Relaxed surfaces of Sc3V7C8 (I4/m)

Miller indices refer to the conventional cell with roughly a = 13.8 Å, c = 8.3 Å. A slab's termination, or an adsorbate's site, needn't be the most stable one. Unless it was free, the lattice is the bulk crystal's, which may come from another functional.

A (110) slab (64 C, 24 Sc and 56 V atoms), relaxed in r2SCAN with the first 72 atoms held:
144
Lattice="8.2926 0 0 4.1463 9.725 0 0 0 33.443" pbc="T T F"
C 4.146 6.933 12.293
C 8.293 6.898 12.315
C 2.062 2.005 12.366
C 6.231 2.005 12.366
V 4.146 2.098 12.376
V 8.293 2.204 12.408
V 6.187 7.049 12.364
V 10.398 7.049 12.364
C 8.293 3.915 13.303
C 4.146 3.752 13.376
C 6.208 8.733 13.379
C 10.377 8.733 13.379
V 2.085 3.804 13.532
V 6.207 3.804 13.532
V 8.293 8.723 13.472
V 4.146 8.691 13.579
V 2.041 0.99 14.05
V 6.252 0.99 14.05
V 8.293 5.898 13.997
C 4.146 0.941 14.201
C 8.293 0.919 14.166
Sc 4.146 5.801 14.212
C 6.293 5.849 14.205
C 10.292 5.849 14.205
C 8.293 7.723 15.126
V 4.146 2.623 15.201
V 6.232 7.567 15.178
V 10.354 7.567 15.178
C 2.147 2.831 15.25
C 6.146 2.831 15.25
Sc 8.293 2.838 15.298
C 4.146 7.796 15.289
Sc 2.073 4.862 16.237
Sc 6.219 4.862 16.237
Sc 8.293 9.676 16.205
Sc 8.293 0.049 16.268
C 4.146 1.929 17.184
C 6.146 6.894 17.223
Sc 8.293 6.887 17.175
C 10.44 6.894 17.223
C 8.293 2.002 17.347
V 2.061 2.158 17.295
V 6.232 2.158 17.295
V 4.146 7.102 17.272
C 1.999 3.876 18.268
Sc 4.146 3.924 18.261
C 6.293 3.876 18.268
C 4.146 8.784 18.272
C 8.293 8.806 18.307
V 6.252 8.735 18.424
V 10.334 8.735 18.424
V 8.293 3.827 18.476
V 4.146 1.034 18.895
V 6.207 5.921 18.941
V 10.378 5.921 18.941
V 8.293 1.002 19.001
C 2.084 0.992 19.094
C 6.208 0.992 19.094
C 4.146 5.973 19.097
C 8.293 5.81 19.17
V 2.105 2.675 20.109
V 6.187 2.675 20.109
V 8.293 7.52 20.065
V 4.146 7.627 20.097
C 6.231 7.72 20.107
C 10.354 7.72 20.107
C 4.146 2.792 20.18
C 8.293 2.827 20.158
Sc 4.146 4.894 21.05
Sc 2.065 0 21.099
Sc 6.227 0 21.099
Sc 8.293 4.831 21.148
C 8.293 1.997 7.447
Sc 4.146 7.049 7.352
C 4.146 2.125 7.553
C 6.337 6.988 7.609
C 10.248 6.988 7.609
V 2.152 2.191 7.74
V 6.14 2.191 7.74
V 8.293 7.17 7.78
Sc 8.293 3.969 8.435
C 2.166 3.898 8.523
C 6.126 3.898 8.523
C 4.146 8.798 8.575
C 8.293 8.812 8.604
V 4.146 3.82 8.782
V 6.188 8.727 8.769
V 10.397 8.727 8.769
V 8.293 1.043 9.065
V 4.146 1.012 9.204
V 6.179 5.894 9.163
V 10.406 5.894 9.163
C 2.059 1.011 9.339
C 6.233 1.011 9.339
C 4.146 5.831 9.321
C 8.293 5.989 9.352
V 4.146 7.517 10.343
V 2.026 2.681 10.423
V 6.266 2.681 10.423
C 8.293 2.799 10.427
V 8.293 7.624 10.436
C 6.198 7.716 10.411
C 10.387 7.716 10.411
C 4.146 2.825 10.454
Sc 8.293 4.89 11.302
Sc 2.066 0.014 11.366
Sc 6.226 0.014 11.366
Sc 4.146 4.843 11.403
C 4.146 6.896 22.036
C 8.293 6.929 22.003
C 2.094 2.005 22.096
C 6.199 2.005 22.096
V 8.293 2.084 22.072
V 6.258 7.026 22.052
V 10.327 7.026 22.052
V 4.146 2.194 22.158
C 8.293 3.774 23.059
C 4.146 3.917 23.068
C 6.228 8.738 23.078
C 10.358 8.738 23.078
V 4.146 8.761 23.145
V 2.106 3.87 23.194
V 6.187 3.87 23.194
V 8.293 8.737 23.205
V 4.146 5.922 23.734
V 2.091 1.023 23.801
V 6.201 1.023 23.801
C 8.293 0.968 23.946
Sc 8.293 5.831 23.948
C 4.146 0.917 24.024
C 6.136 5.856 23.977
C 10.45 5.856 23.977
V 8.293 2.784 24.7
V 6.172 7.692 24.716
V 10.413 7.692 24.716
C 1.945 2.921 25.032
C 6.347 2.921 25.032
C 4.146 7.705 25
C 8.293 7.793 25.014
Sc 4.146 2.839 25.061
Sc 4.146 9.62 25.903
Sc 6.226 4.87 25.957
Sc 10.359 4.87 25.957
Sc 8.293 9.593 25.996

A (110) slab (64 C, 24 Sc and 56 V atoms), relaxed in r2SCAN with the first 76 atoms held:
144
Lattice="8.2926 0 0 4.1463 9.725 0 0 0 34.3814" pbc="T T F"
Sc 2.081 0 12.312
Sc 6.212 0 12.312
Sc 8.293 4.894 12.263
Sc 4.146 4.831 12.362
C 4.146 6.933 13.232
C 2.062 2.005 13.305
C 6.231 2.005 13.305
V 4.146 2.098 13.315
V 8.293 2.204 13.346
C 8.293 6.898 13.253
V 6.187 7.049 13.302
V 10.398 7.049 13.302
C 8.293 3.915 14.241
C 4.146 3.752 14.315
C 6.208 8.733 14.317
C 10.377 8.733 14.317
V 8.293 8.723 14.41
V 2.085 3.804 14.471
V 6.207 3.804 14.471
V 4.146 8.691 14.517
V 8.293 5.898 14.936
V 2.041 0.99 14.988
V 6.252 0.99 14.988
C 4.146 0.941 15.139
C 8.293 0.919 15.104
C 6.293 5.849 15.144
C 10.292 5.849 15.144
Sc 4.146 5.801 15.15
V 4.146 2.623 16.139
V 6.232 7.567 16.117
V 10.354 7.567 16.117
C 8.293 7.723 16.064
C 2.147 2.831 16.189
C 6.146 2.831 16.189
Sc 8.293 2.838 16.237
C 4.146 7.796 16.227
Sc 8.293 9.676 17.143
Sc 8.293 0.049 17.206
Sc 2.073 4.862 17.175
Sc 6.219 4.862 17.175
C 4.146 1.929 18.123
Sc 8.293 6.887 18.113
V 2.061 2.158 18.233
V 6.232 2.158 18.233
C 6.146 6.894 18.161
C 10.44 6.894 18.161
V 4.146 7.102 18.211
C 8.293 2.002 18.286
C 1.999 3.876 19.206
Sc 4.146 3.924 19.2
C 6.293 3.876 19.206
C 4.146 8.784 19.211
C 8.293 8.806 19.246
V 8.293 3.827 19.414
V 6.252 8.735 19.362
V 10.334 8.735 19.362
V 4.146 1.034 19.833
V 8.293 1.002 19.94
V 6.207 5.921 19.879
V 10.378 5.921 19.879
C 2.084 0.992 20.033
C 6.208 0.992 20.033
C 4.146 5.973 20.035
C 8.293 5.81 20.109
V 2.105 2.675 21.047
V 6.187 2.675 21.047
V 8.293 7.52 21.004
V 4.146 7.627 21.035
C 6.231 7.72 21.045
C 10.354 7.72 21.045
C 4.146 2.792 21.118
C 8.293 2.827 21.097
Sc 2.065 0 22.037
Sc 6.227 0 22.037
Sc 4.146 4.894 21.988
Sc 8.293 4.831 22.087
Sc 6.2 4.975 7.466
Sc 10.385 4.975 7.466
Sc 4.146 7.07 8.321
C 8.293 1.963 8.358
C 4.146 2.087 8.421
C 6.324 6.894 8.464
C 10.261 6.894 8.464
V 2.133 2.145 8.652
V 6.16 2.145 8.652
V 8.293 7.019 8.729
C 2.161 3.915 9.424
C 6.132 3.915 9.424
Sc 8.293 3.928 9.444
C 8.293 8.746 9.525
C 4.146 8.795 9.561
V 4.146 3.843 9.679
V 6.224 8.676 9.691
V 10.361 8.676 9.691
V 8.293 1.009 10.016
V 4.146 0.989 10.113
C 2.068 0.999 10.249
C 6.224 0.999 10.249
V 6.177 5.867 10.218
V 10.408 5.867 10.218
C 4.146 5.832 10.338
C 8.293 5.964 10.359
V 2.035 2.689 11.341
V 6.257 2.689 11.341
V 4.146 7.52 11.287
C 4.146 2.824 11.361
C 8.293 2.776 11.39
V 8.293 7.625 11.381
C 6.203 7.714 11.356
C 10.382 7.714 11.356
C 4.146 6.897 22.941
C 2.099 2.005 23.032
C 6.194 2.005 23.032
V 8.293 2.083 23.004
C 8.293 6.901 22.969
V 6.278 7.035 22.967
V 10.307 7.035 22.967
V 4.146 2.196 23.106
C 6.235 8.731 23.991
C 10.35 8.731 23.991
C 8.293 3.744 24.051
C 4.146 3.922 24.09
V 4.146 8.745 24.062
V 8.293 8.709 24.147
V 2.117 3.855 24.237
V 6.175 3.855 24.237
V 4.146 5.962 24.623
V 2.12 0.984 24.723
V 6.173 0.984 24.723
C 8.293 0.905 24.857
C 6.13 5.878 24.859
C 10.456 5.878 24.859
C 4.146 0.92 25.005
Sc 8.293 5.785 24.961
V 8.293 2.639 25.635
V 6.162 7.642 25.626
V 10.424 7.642 25.626
C 1.932 2.861 25.847
C 6.361 2.861 25.847
C 4.146 7.679 25.862
C 8.293 7.757 25.931
Sc 4.146 2.828 26.076
Sc 4.146 9.569 26.824
Sc 8.293 9.53 26.946

A (100) slab (64 C, 24 Sc and 56 V atoms), relaxed in r2SCAN with the first 59 atoms held:
144
Lattice="8.2926 0 0 0 13.7532 0 0 0 27.9373" pbc="T T F"
V 4.146 6.049 11.321
V 0 6.102 11.419
C 2.084 6.161 11.492
C 6.208 6.161 11.492
Sc 0 12.985 11.515
C 2.147 13.014 11.477
C 6.146 13.014 11.477
C 4.146 11.008 12.207
C 0 4.213 12.277
C 4.146 4.252 12.287
V 2.105 4.285 12.419
V 6.187 4.285 12.419
C 0 10.945 12.374
V 2.061 11.093 12.447
V 6.232 11.093 12.447
Sc 4.146 2.095 12.842
V 0 2.316 12.76
V 0 9.068 12.836
V 4.146 9.166 12.783
C 1.999 2.134 12.872
C 6.293 2.134 12.872
C 2.084 8.995 12.895
C 6.208 8.995 12.895
Sc 2.073 0 13.611
Sc 6.219 0 13.611
Sc 2.065 6.877 13.611
Sc 6.227 6.877 13.611
C 2.084 4.758 14.327
C 6.208 4.758 14.327
C 1.999 11.619 14.35
C 6.293 11.619 14.35
V 4.146 4.587 14.438
V 0 4.685 14.385
Sc 4.146 11.658 14.379
V 0 11.437 14.462
V 2.061 2.66 14.775
V 6.232 2.66 14.775
C 0 2.808 14.848
V 2.105 9.468 14.803
V 6.187 9.468 14.803
C 0 9.541 14.944
C 4.146 9.501 14.935
C 4.146 2.745 15.015
C 2.147 0.739 15.744
C 6.146 0.739 15.744
Sc 0 0.768 15.706
C 2.084 7.593 15.73
C 6.208 7.593 15.73
V 0 7.651 15.802
V 4.146 0.851 15.927
V 4.146 7.704 15.901
C 4.146 5.553 16.235
V 2.105 5.685 16.203
V 6.187 5.685 16.203
C 0 5.543 16.275
V 2.085 12.589 16.271
V 6.207 12.589 16.271
C 0 12.349 16.355
C 4.146 12.516 16.419
Sc 0 4.668 7.372
C 2.061 11.501 7.511
C 6.232 11.501 7.511
C 2.174 4.583 7.675
C 6.118 4.583 7.675
V 0 11.404 7.689
V 4.146 11.45 7.651
V 4.146 4.462 7.815
C 4.146 9.646 8
C 0 2.589 8.051
C 4.146 2.601 8.127
C 0 9.563 8.138
V 2.059 2.63 8.21
V 6.234 2.63 8.21
V 2.029 9.603 8.194
V 6.264 9.603 8.194
Sc 4.146 7.603 8.723
C 2.07 0.723 8.823
C 6.223 0.723 8.823
C 1.98 7.629 8.801
C 6.313 7.629 8.801
V 4.146 0.777 8.956
V 0 0.858 9.031
V 0 7.751 9.083
V 2.048 12.591 9.238
V 6.244 12.591 9.238
V 2.008 5.741 9.312
V 6.285 5.741 9.312
C 0 12.448 9.315
C 0 5.662 9.425
C 4.146 12.41 9.375
C 4.146 5.464 9.482
Sc 0 3.515 10.156
Sc 4.146 10.276 10.156
Sc 4.146 3.37 10.261
Sc 0 10.332 10.262
C 4.146 1.221 10.816
C 0 1.416 10.883
V 2.078 1.172 10.965
V 6.215 1.172 10.965
V 2.123 8.068 11.024
V 6.169 8.068 11.024
C 0 8.211 10.969
C 4.146 8.177 10.953
V 4.146 12.896 11.292
Sc 0 3.434 16.979
Sc 4.146 10.371 16.969
Sc 4.146 3.475 17.079
Sc 0 10.259 17.063
C 0 8.143 17.746
C 4.146 8.295 17.72
C 0 1.358 17.825
C 4.146 1.361 17.798
V 2.013 8.036 17.817
V 6.279 8.036 17.817
V 2.064 1.184 17.851
V 6.229 1.184 17.851
V 0 6.018 18.218
V 0 12.92 18.223
V 4.146 12.951 18.322
Sc 4.146 6.097 18.423
C 1.988 6.154 18.448
C 6.305 6.154 18.448
C 2.07 13.046 18.428
C 6.222 13.046 18.428
C 0 4.133 19.141
V 2.038 4.081 19.096
V 6.255 4.081 19.096
V 2.086 11.059 19.052
C 4.146 11.061 19.117
V 6.207 11.059 19.052
C 0 11.172 19.212
C 4.146 4.052 19.263
V 0 2.218 19.541
V 4.146 9.147 19.455
V 4.146 2.183 19.566
C 2.06 2.141 19.803
C 6.233 2.141 19.803
C 2.197 9.039 19.814
C 6.096 9.039 19.814
Sc 0 9.1 19.845
Sc 2.017 0.108 20.498
Sc 6.275 0.108 20.498
Sc 2.134 7.005 20.513
Sc 6.159 7.005 20.513
